Relaxed structures from a DFT study of S on Se's site in free-standing monolayer InSe

They can include metastable forms and reference structures, such as a clean host or a free molecule. Learned potentials proposed many of the starting structures, and made any amorphous part.

A slab (In72SSe71, charge +2), relaxed in r2SCAN+rVV10:
144
Lattice="24.0428 0 0 -12.0214 20.8217 0 0 0 21" pbc="T T F"
Se 4.026 2.314 7.819
Se 8.013 2.313 7.814
Se 12.028 2.314 7.823
Se 16.032 2.313 7.813
Se 20.022 2.317 7.849
Se -2.003 5.807 7.827
Se 2.013 5.801 7.815
Se 6.004 5.781 7.824
Se 18.038 5.789 7.817
Se -4.009 9.254 7.816
Se 0.005 9.26 7.815
Se 4.01 9.253 7.812
Se 16.043 9.257 7.833
Se -6.02 12.721 7.829
Se 6.019 12.729 7.82
Se 10.02 12.744 7.846
Se 14.033 12.738 7.831
Se -8.012 16.193 7.817
Se 4.021 16.196 7.83
Se 8.015 16.195 7.815
Se 12.028 16.194 7.823
Se -9.997 19.653 7.841
Se -6 19.665 7.812
Se -2.003 19.682 7.839
Se 2.01 19.677 7.826
Se 6 19.659 7.82
Se 0.01 2.322 7.855
Se 10.015 5.775 7.878
Se 14.044 5.777 7.858
Se 8.006 9.26 7.868
Se 12.033 9.265 7.905
Se -2.009 12.716 7.877
Se 2.021 12.717 7.853
Se -4.017 16.198 7.866
Se 0.008 16.203 7.904
Se 10.012 19.652 7.858
In 4.033 0.004 9.093
In 8.005 0.012 9.105
In 12.032 0.009 9.107
In 16.033 0.011 9.103
In 10.017 3.435 9.108
In 14.033 3.448 9.108
In -2.012 3.494 9.074
In 2.037 3.492 9.078
In 6.024 3.471 9.103
In 18.009 3.487 9.102
In 7.991 6.935 9.106
In 12.037 6.923 9.106
In 16.054 6.949 9.109
In -4.015 6.953 9.104
In 0.011 6.953 9.093
In 4.012 6.952 9.104
In -5.996 10.413 9.113
In -2.005 10.377 9.106
In 2.012 10.39 9.104
In 5.984 10.428 9.11
In 10.004 10.439 9.108
In 14.069 10.439 9.112
In -8.009 13.892 9.114
In -4.033 13.873 9.11
In 0.015 13.861 9.106
In 4.031 13.886 9.108
In 8.004 13.894 9.111
In 12.035 13.891 9.112
In 10.019 17.321 9.104
In 14.033 17.332 9.107
In -6.036 17.367 9.107
In -2.02 17.38 9.107
In 2.045 17.378 9.106
In 6.025 17.351 9.104
In -12.007 20.81 9.074
In 7.992 20.814 9.091
In 0.014 0.021 11.869
In 4.031 0.004 11.882
In 8.003 0.012 11.891
In 12.032 0.009 11.893
In 16.035 0.012 11.889
In 10.013 3.434 11.896
In 14.037 3.448 11.896
In -1.983 3.479 11.868
In 2.01 3.477 11.867
In 6.01 3.47 11.89
In 18.023 3.486 11.89
In -4.007 6.941 11.892
In 4.004 6.941 11.891
In 7.988 6.933 11.897
In 12.037 6.922 11.901
In 16.056 6.948 11.897
In 0.011 6.952 11.881
In -5.994 10.409 11.9
In -2.004 10.375 11.893
In 2.011 10.388 11.891
In 5.981 10.425 11.896
In 10.003 10.44 11.901
In 14.069 10.439 11.901
In -8.01 13.896 11.901
In -4.033 13.873 11.9
In 0.015 13.86 11.9
In 4.031 13.886 11.895
In 8.006 13.897 11.897
In 12.035 13.894 11.899
In -10.015 17.344 11.895
In 10.024 17.332 11.892
In -6.037 17.368 11.894
In -2.021 17.38 11.899
In 2.045 17.378 11.896
In 6.026 17.353 11.89
In 7.994 20.815 11.881
S 0.01 2.323 12.909
Se 20.056 2.318 13.119
Se -1.986 5.776 13.144
Se 10.013 5.774 13.126
Se 14.046 5.775 13.147
Se 8.003 9.258 13.138
Se 12.032 9.264 13.104
Se -2.008 12.712 13.129
Se 2.022 12.713 13.148
Se -4.019 16.2 13.14
Se 0.01 16.204 13.1
Se -10.015 19.685 13.133
Se 10.029 19.682 13.113
Se 3.992 2.315 13.152
Se 8.001 2.314 13.183
Se 12.028 2.314 13.179
Se 16.044 2.313 13.181
Se 1.996 5.772 13.156
Se 5.997 5.777 13.174
Se 18.045 5.783 13.181
Se -4.001 9.243 13.186
Se 0.006 9.249 13.175
Se 4.004 9.242 13.185
Se 16.045 9.254 13.177
Se -6.019 12.721 13.183
Se 6.018 12.729 13.185
Se 10.02 12.746 13.163
Se 14.031 12.74 13.182
Se -8.018 16.205 13.188
Se 4.024 16.198 13.17
Se 8.02 16.206 13.183
Se 12.027 16.202 13.18
Se -6.009 19.672 13.18
Se -2.005 19.685 13.162
Se 2.014 19.68 13.173
Se 6.009 19.665 13.168

A slab (In72SSe71, charge +2), relaxed in r2SCAN+rVV10:
144
Lattice="24.0428 0 0 -12.0214 20.8217 0 0 0 21" pbc="T T F"
Se 0.151 2.227 7.543
Se 4.18 2.273 7.598
Se -9.896 19.536 7.598
Se 2.014 5.904 7.718
Se 9.92 19.597 7.716
Se 8.092 2.311 7.827
Se 6.041 5.802 7.832
Se -7.972 16.129 7.826
Se 12.021 16.159 7.83
Se -5.929 19.618 7.769
Se 12.077 2.316 7.918
Se 10.05 5.788 7.891
Se 12.037 9.246 7.917
Se -0.011 9.263 7.919
Se 4.014 9.287 7.878
Se 8.024 9.263 7.884
Se -5.984 12.675 7.917
Se -1.997 12.692 7.929
Se 2.002 12.73 7.897
Se 6.008 12.726 7.89
Se 10.015 12.712 7.883
Se 14.038 12.695 7.89
Se -3.969 16.157 7.865
Se 0.017 16.185 7.897
Se 4.002 16.193 7.897
Se 7.989 16.173 7.876
Se -1.952 19.652 7.865
Se 2.035 19.676 7.929
Se 5.998 19.671 7.917
Se 16.106 2.329 8.007
Se 14.058 5.78 7.966
Se 18.063 5.767 8.03
Se -3.981 9.179 8.008
Se 16.049 9.227 7.965
Se 20.126 2.327 8.208
Se -1.97 5.7 8.209
In 2.179 3.487 8.71
In 12.095 20.662 8.709
In -7.966 20.794 8.926
In -1.664 3.275 9.039
In -9.979 17.303 9.049
In 6.072 3.462 9.051
In 8.04 6.949 9.146
In 4.041 6.959 9.093
In 12.027 13.855 9.145
In -5.983 17.325 9.095
In 10.019 17.313 9.091
In -3.97 20.811 9.095
In 10.054 3.475 9.162
In 14.042 3.471 9.237
In 12.027 6.944 9.205
In 0.112 6.989 9.198
In -6.002 10.396 9.237
In -1.993 10.412 9.242
In 2.017 10.431 9.173
In 6.028 10.42 9.167
In 10.024 10.407 9.176
In 14.025 10.405 9.204
In 16.043 13.848 9.161
In -3.998 13.872 9.187
In 0.005 13.882 9.187
In 4.01 13.88 9.174
In 8.016 13.862 9.166
In -1.991 17.345 9.156
In 2.006 17.347 9.186
In 6 17.33 9.171
In 8.029 20.701 9.197
In 0.013 20.819 9.187
In 4.011 20.812 9.24
In 16.023 6.944 9.272
In 18.018 3.509 9.36
In 19.996 6.934 9.361
S -0.591 2.656 11.377
In 2.147 3.642 11.478
In 11.944 20.613 11.477
In 3.98 0.016 11.712
In 5.968 3.467 11.844
In -10.036 17.39 11.843
In 7.992 0.003 11.88
In 9.975 3.478 11.948
In 4.015 6.949 11.892
In 8.009 6.947 11.933
In 12.013 13.883 11.931
In 16.001 13.916 11.947
In 10.015 17.341 11.89
In -6.025 17.37 11.879
In -2.019 17.361 11.943
In 11.991 0 11.973
In 13.956 3.476 12.025
In 0.069 7.016 11.973
In 11.99 6.952 11.992
In -2.01 10.444 12.026
In 2.007 10.44 11.962
In 6.013 10.414 11.954
In 10.007 10.418 11.965
In 14 10.433 11.992
In 17.993 10.468 12.025
In -4.022 13.908 11.973
In -0.006 13.897 11.974
In 4.004 13.883 11.961
In 8.014 13.878 11.953
In 1.988 17.35 11.973
In 5.988 17.335 11.96
In 7.984 20.725 11.972
In 3.975 20.812 12.025
In 17.871 3.54 12.133
In 15.972 6.973 12.065
In 19.895 7.046 12.133
In 21.755 3.635 12.831
Se 3.828 2.324 12.998
Se -10.117 19.815 12.997
Se 1.991 5.655 13.135
Se -6.103 19.719 13.096
Se 10.123 19.74 13.133
Se 7.926 2.312 13.166
Se 5.978 5.753 13.16
Se 9.978 5.779 13.241
Se 3.994 9.223 13.21
Se 8.001 9.245 13.232
Se 2.002 12.734 13.249
Se 6.009 12.726 13.235
Se 10.019 12.741 13.231
Se 14.009 12.762 13.24
Se -4.047 16.239 13.213
Se -0.024 16.209 13.244
Se 3.999 16.192 13.249
Se 8.035 16.223 13.208
Se 12.032 16.239 13.158
Se -8.057 16.273 13.165
Se -2.061 19.678 13.214
Se 11.948 2.308 13.263
Se 13.976 5.788 13.305
Se 0.016 9.277 13.289
Se 12 9.267 13.262
Se 16.001 9.295 13.305
Se -6.043 12.791 13.263
Se -2.015 12.761 13.269
Se 5.999 19.64 13.288
Se 1.966 19.657 13.269
Se 15.934 2.29 13.352
Se 17.969 5.82 13.434
Se -4.034 9.348 13.352
Se 19.82 2.177 13.455
Se -1.993 6.04 13.457

A slab (In72SSe71, charge +2), relaxed in r2SCAN+rVV10:
144
Lattice="24.0428 0 0 -12.0214 20.8217 0 0 0 21" pbc="T T F"
Se 0.013 2.326 7.831
Se 4.013 2.31 7.803
Se 12.033 2.308 7.845
Se 16.022 2.315 7.832
Se -2.003 5.806 7.822
Se 2.003 5.792 7.801
Se 14.038 5.784 7.84
Se 18.029 5.796 7.83
Se -4.012 9.253 7.837
Se 0.003 9.255 7.822
Se 4.005 9.256 7.848
Se 16.029 9.254 7.83
Se 6.014 12.733 7.835
Se 10.022 12.732 7.831
Se 14.026 12.723 7.827
Se -8.011 16.19 7.834
Se 4.006 16.193 7.819
Se 8.008 16.184 7.838
Se 12.031 16.181 7.846
Se -9.995 19.656 7.838
Se -6.005 19.663 7.813
Se -1.998 19.673 7.84
Se 2.002 19.665 7.818
Se 8.013 2.306 7.851
Se 20.024 2.326 7.88
Se 6.002 5.78 7.867
Se 10.029 5.781 7.901
Se 8.017 9.268 7.889
Se 12.034 9.264 7.858
Se -6.022 12.718 7.861
Se -2.002 12.72 7.884
Se 2.016 12.725 7.853
Se -4.01 16.201 7.868
Se 0.01 16.204 7.868
Se 5.988 19.654 7.854
Se 10.018 19.653 7.898
In 0.035 0.01 9.079
In 4.033 0.01 9.099
In 16.002 0.008 9.112
In 10.026 3.439 9.117
In -1.988 3.501 9.08
In 2.032 3.489 9.084
In 5.999 3.451 9.11
In 14.029 3.475 9.119
In 17.997 3.498 9.11
In 0.012 6.945 9.099
In 3.982 6.941 9.11
In 8.005 6.942 9.115
In 20.031 6.942 9.111
In 12.057 6.952 9.12
In 16.033 6.953 9.119
In -2.002 10.382 9.111
In 1.995 10.406 9.112
In 5.992 10.434 9.118
In 10.04 10.436 9.12
In 14.047 10.423 9.122
In 18.025 10.396 9.119
In -4.023 13.881 9.114
In 0.018 13.885 9.113
In 4.02 13.895 9.116
In 8.02 13.871 9.12
In 12.031 13.863 9.12
In 16.012 13.882 9.119
In -10.007 17.34 9.111
In 6.001 17.329 9.112
In 10.018 17.305 9.11
In -6.027 17.367 9.112
In -2 17.369 9.113
In 2.029 17.368 9.114
In -4.013 20.807 9.112
In 0.012 20.815 9.116
In 7.985 20.818 9.096
In 0.035 0.041 11.873
In 4.03 0.01 11.885
In 16.004 0.008 11.898
In 5.986 3.449 11.899
In 10.022 3.438 11.908
In -1.961 3.485 11.872
In 2.007 3.474 11.87
In 14.033 3.474 11.906
In 18.011 3.496 11.899
In -4.003 6.931 11.899
In 0.012 6.942 11.885
In 3.975 6.93 11.898
In 8.002 6.94 11.91
In 12.057 6.951 11.91
In 16.036 6.951 11.905
In -2.001 10.38 11.899
In 1.994 10.403 11.899
In 5.99 10.431 11.907
In 10.039 10.436 11.91
In 14.048 10.423 11.908
In 18.028 10.393 11.907
In -4.023 13.881 11.905
In 0.018 13.884 11.904
In 4.02 13.894 11.903
In 8.021 13.875 11.906
In 12.031 13.867 11.906
In 16.011 13.886 11.907
In 6.002 17.33 11.899
In 10.024 17.318 11.901
In -10.013 17.353 11.9
In -6.028 17.369 11.899
In -2 17.369 11.903
In 2.029 17.368 11.902
In -4.016 20.808 11.899
In 0.012 20.815 11.903
In 7.988 20.818 11.891
S 0.013 2.325 12.94
Se 20.059 2.327 13.104
Se 5.994 5.775 13.147
Se 10.026 5.779 13.126
Se 8.014 9.266 13.138
Se -2.001 12.716 13.13
Se -4.013 16.204 13.147
Se 0.01 16.204 13.148
Se -10.013 19.687 13.145
Se 5.998 19.659 13.149
Se 10.037 19.683 13.087
Se 3.978 2.31 13.179
Se 8 2.306 13.162
Se 12.033 2.307 13.177
Se 16.035 2.313 13.182
Se -1.985 5.774 13.161
Se 1.986 5.761 13.182
Se 14.041 5.782 13.187
Se 18.038 5.791 13.185
Se -4.004 9.241 13.177
Se 0.002 9.242 13.181
Se 3.998 9.244 13.166
Se 12.034 9.263 13.172
Se 16.032 9.252 13.196
Se -6.02 12.719 13.161
Se 2.016 12.721 13.162
Se 6.013 12.734 13.187
Se 10.022 12.735 13.196
Se 14.026 12.726 13.199
Se -8.016 16.202 13.181
Se 4.009 16.195 13.195
Se 8.014 16.196 13.176
Se 12.031 16.191 13.17
Se -6.016 19.67 13.19
Se -2.002 19.675 13.174
Se 2.006 19.667 13.197

A slab (In72SSe71), relaxed in r2SCAN+rVV10:
144
Lattice="24.0428 0 0 -12.0214 20.8217 0 0 0 21" pbc="T T F"
Se 0.006 2.316 7.805
Se 4.013 2.316 7.84
Se 16.028 2.316 7.84
Se 20.035 2.313 7.828
Se -2.001 5.789 7.828
Se 2.009 5.79 7.839
Se 14.023 5.787 7.847
Se 18.033 5.786 7.837
Se -4.005 9.256 7.841
Se 0.005 9.26 7.843
Se 16.029 9.257 7.844
Se -6.011 12.728 7.845
Se -2.001 12.727 7.845
Se 14.025 12.726 7.846
Se -8.015 16.198 7.847
Se -4.005 16.197 7.843
Se 0.001 16.196 7.848
Se 4.007 16.193 7.847
Se 8.017 16.195 7.849
Se 12.022 16.195 7.848
Se -10.015 19.666 7.829
Se -6.007 19.667 7.844
Se -2.003 19.667 7.846
Se 2.003 19.666 7.845
Se 6.009 19.664 7.838
Se 10.021 19.665 7.826
Se 8.015 2.319 7.852
Se 12.02 2.317 7.851
Se 6.012 5.786 7.858
Se 10.016 5.787 7.857
Se 4.011 9.256 7.858
Se 8.014 9.255 7.862
Se 12.02 9.256 7.854
Se 2.007 12.725 7.853
Se 6.013 12.724 7.859
Se 10.017 12.724 7.853
In 0.002 0.01 9.093
In 4.005 0.001 9.112
In 8.016 0.003 9.123
In 12.022 0.001 9.122
In 16.029 0.003 9.115
In 20.041 0 9.104
In -1.994 3.468 9.09
In 1.999 3.47 9.1
In 6.009 3.471 9.129
In 10.018 3.472 9.13
In 14.028 3.472 9.121
In 18.036 3.471 9.11
In -4.003 6.94 9.112
In 0.002 6.942 9.111
In 4.006 6.941 9.131
In 8.013 6.941 9.137
In 12.022 6.942 9.128
In 16.031 6.941 9.117
In -6.008 10.412 9.117
In -2.001 10.412 9.118
In 2.005 10.412 9.128
In 6.011 10.412 9.138
In 10.018 10.413 9.133
In 14.027 10.413 9.123
In -8.014 13.884 9.121
In -4.006 13.884 9.119
In 0.001 13.883 9.124
In 4.008 13.884 9.129
In 8.017 13.884 9.13
In 12.022 13.882 9.124
In -10.018 17.361 9.118
In -6.008 17.354 9.119
In -2.003 17.354 9.121
In 2.005 17.353 9.122
In 6.01 17.353 9.119
In 10.02 17.361 9.117
In 0.007 0.042 11.878
In 4.004 0.001 11.897
In 8.016 0.003 11.907
In 12.024 0.001 11.907
In 16.034 0.003 11.9
In 20.043 0.001 11.888
In -1.968 3.451 11.875
In 1.972 3.454 11.885
In 5.996 3.469 11.915
In 10.015 3.472 11.915
In 14.032 3.471 11.906
In 18.05 3.47 11.896
In -3.995 6.929 11.897
In 0.001 6.939 11.896
In 3.998 6.93 11.917
In 8.011 6.939 11.921
In 12.023 6.942 11.913
In 16.035 6.94 11.902
In -6.006 10.409 11.902
In -2.001 10.41 11.902
In 2.003 10.409 11.913
In 6.009 10.41 11.923
In 10.018 10.413 11.918
In 14.028 10.414 11.908
In -8.015 13.887 11.906
In -4.006 13.883 11.904
In 0.001 13.882 11.909
In 4.008 13.883 11.914
In 8.018 13.888 11.915
In 12.023 13.885 11.909
In -10.024 17.373 11.903
In -6.01 17.355 11.903
In -2.004 17.354 11.906
In 2.006 17.353 11.907
In 6.011 17.355 11.903
In 10.025 17.373 11.902
S 0.001 2.315 12.997
Se 3.977 2.312 13.174
Se 8.006 2.315 13.187
Se 12.026 2.315 13.182
Se 16.043 2.317 13.174
Se 20.066 2.315 13.16
Se -1.99 5.758 13.165
Se 1.988 5.76 13.176
Se 6.005 5.781 13.194
Se 10.02 5.785 13.191
Se 14.032 5.785 13.181
Se 18.04 5.781 13.174
Se -4.002 9.244 13.173
Se -0.002 9.248 13.181
Se 4.002 9.247 13.191
Se 8.015 9.254 13.195
Se 12.026 9.256 13.187
Se 16.033 9.253 13.178
Se -6.01 12.725 13.177
Se -2.004 12.723 13.18
Se 2.003 12.724 13.186
Se 6.013 12.73 13.19
Se 10.021 12.73 13.189
Se 14.027 12.728 13.183
Se -8.021 16.207 13.175
Se -4.008 16.197 13.18
Se 0.001 16.197 13.181
Se 4.01 16.199 13.185
Se 8.022 16.211 13.177
Se 12.022 16.204 13.176
Se -10.033 19.693 13.173
Se -6.015 19.67 13.177
Se -2.002 19.667 13.182
Se 2.01 19.669 13.179
Se 6.02 19.672 13.172
Se 10.038 19.696 13.166

A slab (In72SSe71, charge +1, net moment 1 μB), relaxed in r2SCAN+rVV10:
144
Lattice="24.0428 0 0 -12.0214 20.8217 0 0 0 21" pbc="T T F"
Se 0.002 2.316 7.806
Se 4.017 2.318 7.825
Se 8.015 2.314 7.843
Se 16.026 2.313 7.844
Se 20.026 2.31 7.822
Se -2.004 5.791 7.848
Se 2.01 5.79 7.825
Se 6.011 5.785 7.84
Se 0.003 9.262 7.844
Se 4.007 9.253 7.847
Se 16.026 9.255 7.848
Se -6.009 12.725 7.846
Se -2.004 12.73 7.844
Se 2.003 12.726 7.848
Se 14.026 12.721 7.848
Se -4.002 16.191 7.841
Se -0.001 16.194 7.85
Se 8.012 16.192 7.845
Se -6 19.662 7.843
Se -2.001 19.663 7.844
Se 6.005 19.661 7.827
Se 10.01 19.659 7.837
Se 12.023 2.315 7.861
Se 10.019 5.785 7.866
Se 14.025 5.785 7.853
Se 18.024 5.783 7.851
Se -4.009 9.261 7.866
Se 8.016 9.255 7.868
Se 12.024 9.255 7.858
Se 6.013 12.724 7.863
Se 10.018 12.723 7.854
Se -8.008 16.188 7.864
Se 4.008 16.195 7.856
Se 12.016 16.187 7.857
Se -10.013 19.661 7.857
Se 2.004 19.666 7.854
In 4.022 0.009 9.103
In 8.023 0.002 9.118
In 16.035 0 9.118
In 20.022 -0.001 9.102
In 24.033 0.009 9.088
In 2.007 3.472 9.082
In 6.014 3.473 9.116
In 10.014 3.466 9.127
In 14.03 3.472 9.126
In 18.031 3.464 9.113
In 22.037 3.46 9.08
In 0.012 6.947 9.105
In 4.009 6.938 9.117
In 8.007 6.935 9.126
In 12.026 6.943 9.13
In 16.023 6.947 9.125
In 20.028 6.94 9.114
In -1.997 10.422 9.119
In 2.008 10.415 9.121
In 6.005 10.408 9.128
In 10.023 10.413 9.13
In 14.028 10.412 9.13
In 18.021 10.418 9.127
In -4.007 13.882 9.123
In -0.002 13.881 9.123
In 4.003 13.881 9.124
In 8.019 13.884 9.128
In 12.025 13.87 9.127
In 16.03 13.867 9.127
In -5.996 17.35 9.118
In 10.009 17.349 9.12
In 14.024 17.341 9.115
In -2.004 17.351 9.122
In 2.001 17.35 9.122
In 6.013 17.358 9.119
In -0.002 20.818 9.122
In -0.008 0.037 11.877
In 4.023 0.009 11.89
In 8.02 0.002 11.903
In 16.037 0.001 11.904
In -1.981 3.449 11.867
In 1.982 3.459 11.869
In 6 3.471 11.901
In 10.009 3.464 11.914
In 14.035 3.47 11.913
In 18.041 3.463 11.899
In -4.003 6.933 11.903
In 0.011 6.943 11.892
In 4.001 6.93 11.903
In 8.006 6.934 11.913
In 12.027 6.942 11.917
In 16.025 6.946 11.911
In -1.997 10.418 11.906
In 2.007 10.412 11.906
In 6.002 10.406 11.915
In 10.022 10.414 11.918
In 14.029 10.413 11.916
In 18.025 10.416 11.913
In -4.006 13.882 11.909
In -0.002 13.88 11.908
In 4.003 13.882 11.911
In 8.02 13.89 11.915
In 12.024 13.874 11.913
In 16.029 13.872 11.913
In -5.997 17.353 11.905
In -2.006 17.351 11.907
In 2.002 17.351 11.909
In 6.015 17.358 11.905
In 10.015 17.366 11.906
In 14.019 17.356 11.905
In -0.002 20.819 11.909
In 8.006 20.818 11.887
S 0.001 2.319 12.966
Se -1.988 5.758 13.144
Se -10.028 19.692 13.137
Se 3.979 2.316 13.162
Se 7.999 2.312 13.182
Se 12.023 2.313 13.175
Se 16.042 2.312 13.182
Se 20.064 2.31 13.156
Se 1.991 5.757 13.165
Se 6.001 5.778 13.183
Se 10.016 5.781 13.176
Se 14.029 5.782 13.188
Se 18.036 5.778 13.167
Se -4.002 9.249 13.164
Se 0.002 9.249 13.173
Se 3.999 9.241 13.183
Se 8.012 9.252 13.176
Se 12.024 9.255 13.189
Se 16.031 9.254 13.193
Se -6.007 12.726 13.19
Se -2.004 12.725 13.186
Se 2.002 12.722 13.182
Se 6.011 12.726 13.176
Se 10.018 12.728 13.19
Se 14.026 12.726 13.194
Se -8.014 16.202 13.162
Se -4.005 16.194 13.187
Se -0.001 16.194 13.18
Se 4.011 16.198 13.175
Se 8.019 16.206 13.186
Se 12.018 16.199 13.17
Se -6.01 19.668 13.174
Se -2.005 19.665 13.183
Se 2.008 19.668 13.173
Se 6.016 19.669 13.183
Se 10.028 19.693 13.16

A slab (In72SSe71, charge +1, net moment 1 μB), relaxed in r2SCAN+rVV10:
144
Lattice="24.0428 0 0 -12.0214 20.8217 0 0 0 21" pbc="T T F"
Se -0.002 2.316 7.802
Se 4.007 2.31 7.85
Se 20.034 2.322 7.841
Se -2.006 5.788 7.829
Se 1.999 5.789 7.845
Se 14.024 5.785 7.85
Se 18.031 5.788 7.843
Se 0 9.258 7.847
Se 6.01 12.724 7.85
Se -10.016 19.661 7.832
Se 1.997 19.663 7.847
Se 8.019 2.312 7.875
Se 12.024 2.314 7.85
Se 16.025 2.32 7.855
Se 6.012 5.788 7.883
Se 10.022 5.786 7.862
Se -4.006 9.251 7.856
Se 4.008 9.26 7.865
Se 8.015 9.259 7.857
Se 12.019 9.254 7.858
Se 16.026 9.252 7.864
Se -6.012 12.724 7.873
Se -2 12.725 7.864
Se 2.005 12.726 7.85
Se 10.018 12.722 7.854
Se 14.023 12.724 7.864
Se -8.016 16.198 7.854
Se -4.006 16.198 7.862
Se 0.001 16.195 7.853
Se 4 16.189 7.852
Se 8.015 16.189 7.872
Se 12.027 16.192 7.854
Se -6.009 19.662 7.851
Se -2 19.665 7.852
Se 6.003 19.663 7.874
Se 10.021 19.664 7.858
In 0.014 0.016 9.101
In 12.022 0.003 9.129
In 16.01 0.008 9.122
In 20.038 0.012 9.108
In -1.989 3.475 9.097
In 1.99 3.466 9.097
In 6.005 3.462 9.126
In 10.031 3.472 9.133
In 14.02 3.477 9.13
In 18.033 3.479 9.117
In -4.004 6.933 9.121
In -0.011 6.944 9.115
In 3.993 6.946 9.126
In 12.028 6.943 9.133
In 16.028 6.934 9.126
In 8.026 6.952 9.132
In -6.008 10.403 9.13
In -2.001 10.407 9.126
In 1.998 10.417 9.128
In 6.015 10.418 9.134
In 10.02 10.413 9.134
In 14.021 10.409 9.131
In -8.02 13.889 9.131
In -4.002 13.885 9.129
In 0.008 13.885 9.129
In 4.007 13.876 9.13
In 8.013 13.866 9.133
In 12.017 13.88 9.13
In 6 17.339 9.124
In 10.027 17.347 9.124
In -10.017 17.359 9.128
In -6.013 17.353 9.129
In -1.997 17.354 9.129
In 2.001 17.353 9.128
In -8.018 20.812 9.118
In -4.005 20.81 9.129
In 0.02 0.048 11.886
In 12.022 0.002 11.914
In 16.012 0.006 11.909
In 20.045 0.008 11.898
In -1.963 3.462 11.883
In 1.966 3.45 11.884
In 5.994 3.458 11.916
In 10.027 3.47 11.92
In 14.024 3.474 11.915
In 18.043 3.478 11.904
In -3.99 6.925 11.908
In -0.007 6.94 11.9
In 3.988 6.936 11.915
In 8.025 6.949 11.919
In 12.029 6.941 11.918
In 16.031 6.933 11.912
In -6.003 10.402 11.917
In -1.998 10.404 11.912
In 1.999 10.414 11.913
In 6.013 10.414 11.919
In 10.02 10.412 11.919
In 14.023 10.409 11.918
In -8.019 13.894 11.918
In -4.001 13.885 11.916
In 0.009 13.883 11.915
In 4.009 13.876 11.915
In 8.016 13.87 11.918
In 12.018 13.882 11.916
In 6.004 17.338 11.912
In -10.018 17.373 11.914
In -6.013 17.356 11.915
In -1.997 17.355 11.915
In 2.003 17.353 11.914
In 10.035 17.361 11.912
In -8.015 20.813 11.903
In -4.006 20.809 11.915
S 0.002 2.317 13.007
Se 6.013 19.668 13.149
Se 3.974 2.309 13.167
Se 8.009 2.31 13.172
Se 12.026 2.312 13.196
Se 16.04 2.318 13.177
Se 20.067 2.32 13.156
Se -1.987 5.759 13.183
Se 1.985 5.757 13.168
Se 6.007 5.782 13.161
Se 10.022 5.783 13.189
Se 14.03 5.782 13.194
Se 18.042 5.784 13.183
Se -3.998 9.24 13.182
Se 0.003 9.246 13.185
Se 4.003 9.25 13.18
Se 16.031 9.25 13.18
Se 8.015 9.257 13.195
Se 12.022 9.253 13.192
Se -6.01 12.725 13.174
Se -1.999 12.721 13.178
Se 2.006 12.723 13.193
Se 6.011 12.725 13.198
Se 10.02 12.725 13.196
Se 14.025 12.727 13.183
Se -8.02 16.208 13.191
Se -4.007 16.199 13.182
Se 0.002 16.195 13.19
Se 4.004 16.191 13.189
Se 8.024 16.199 13.168
Se 12.029 16.199 13.185
Se -10.029 19.691 13.186
Se -6.015 19.667 13.191
Se -2.001 19.666 13.192
Se 2.002 19.664 13.191
Se 10.042 19.693 13.153
